Relaxed structures from a DFT study of the gas-phase abstraction Pt(acac)2 + OH → Pt(CH3C(O)CHC(CH2)O)(acac) + H2O; acac: acetylacetonate

They can include metastable forms and fragments. Learned potentials proposed many of the starting structures.

The products' complex (10 C, 15 H, 5 O and 1 Pt atoms, doublet), relaxed in ωB97X-D3(BJ):
31
pbc="F F F"
Pt -0.016 -0.196 -0.235
C 1.777 3.43 1.084
H 0.852 3.981 1.315
H 2.185 3.051 2.034
H 2.501 4.116 0.626
C 1.444 2.262 0.191
O 0.612 1.442 0.704
C 2.038 2.16 -1.076
H 2.731 2.952 -1.359
C 1.826 1.136 -2.017
C 2.548 1.179 -3.341
H 1.806 1.182 -4.153
H 3.197 2.058 -3.434
H 3.15 0.264 -3.45
O 1.061 0.128 -1.877
C -2.557 -1.59 2.818
H -2.407 -0.803 3.561
H -3.233 -2.421 3.029
H -0.365 2.104 3.399
C -1.862 -1.524 1.57
O -1.081 -0.504 1.407
C -2.07 -2.552 0.62
H -2.761 -3.345 0.907
C -1.478 -2.656 -0.652
C -1.817 -3.827 -1.54
H -0.891 -4.366 -1.792
H -2.526 -4.518 -1.068
H -2.244 -3.45 -2.482
O -0.65 -1.835 -1.164
O -0.911 1.335 3.596
H -0.857 0.807 2.78

The reactants' complex (10 C, 15 H, 5 O and 1 Pt atoms, doublet), relaxed in ωB97X-D3(BJ):
31
pbc="F F F"
Pt 0.07 -0.169 -0.202
C 2.95 0.82 -3.171
H 3.556 1.718 -3.349
H 3.613 -0.048 -3.035
H 2.323 0.618 -4.053
C 2.064 0.955 -1.959
O 1.338 -0.065 -1.732
C 2.103 2.142 -1.2
H 2.788 2.919 -1.541
C 1.353 2.424 -0.051
C 1.511 3.746 0.654
H 0.532 4.248 0.701
H 2.236 4.401 0.156
H 1.834 3.563 1.691
O 0.502 1.642 0.497
C -2.8 -1.055 2.807
H -3.458 -0.187 2.647
H -2.162 -0.821 3.673
H -3.408 -1.942 3.023
C -1.93 -1.238 1.591
O -1.185 -0.235 1.333
C -1.988 -2.43 0.852
H -2.679 -3.194 1.206
C -1.242 -2.735 -0.302
C -1.429 -4.071 -0.976
H -0.463 -4.598 -0.998
H -1.735 -3.905 -2.02
H -2.175 -4.694 -0.469
O -0.386 -1.983 -0.873
O -1.062 2.306 2.944
H -0.673 1.867 2.154
